Relaxed structures: EuMg2Au

In EuMg2Au, a fraction x of the Au atoms was replaced by Ag. Every composition used one cell of 8 atoms with 2 of these sites, and the atoms and the lattice relaxed.

Eu2Mg4AgAu (Amm2), spin-polarized, relaxed in r2SCAN:
{"group": "Amm2", "cell": {"a": 8.335, "b": 4.442, "c": 10.835}, "sites": [["Ag", "2b", 0.5, 0, 0.7714], ["Au", "2a", 0, 0, 0.2287], ["Eu", "2a", 0, 0, 0.9422], ["Eu", "2b", 0.5, 0, 0.0567], ["Mg", "4c", 0.1911, 0, 0.653], ["Mg", "4c", 0.3024, 0, 0.3475]]}

Eu2Mg4AgAu (Amm2), spin-polarized, relaxed in HSE06:
{"group": "Amm2", "cell": {"a": 8.459, "b": 4.482, "c": 11.047}, "sites": [["Ag", "2b", 0.5, 0, 0.7714], ["Au", "2a", 0, 0, 0.2286], ["Eu", "2a", 0, 0, 0.9431], ["Eu", "2b", 0.5, 0, 0.0554], ["Mg", "4c", 0.1899, 0, 0.6567], ["Mg", "4c", 0.3014, 0, 0.344]]}

EuMg2Ag (Cmcm), spin-polarized, relaxed in r2SCAN:
{"group": "Cmcm", "cell": {"a": 4.495, "b": 10.854, "c": 8.364}, "sites": [["Ag", "4c", 0, 0.2281, 0.25], ["Eu", "4c", 0, 0.0579, 0.75], ["Mg", "8f", 0, 0.349, 0.5556]]}

EuMg2Ag (Cmcm), spin-polarized, relaxed in HSE06:
{"group": "Cmcm", "cell": {"a": 4.672, "b": 11.019, "c": 8.294}, "sites": [["Ag", "4c", 0, 0.2268, 0.25], ["Eu", "4c", 0, 0.0582, 0.75], ["Mg", "8f", 0, 0.3462, 0.5575]]}
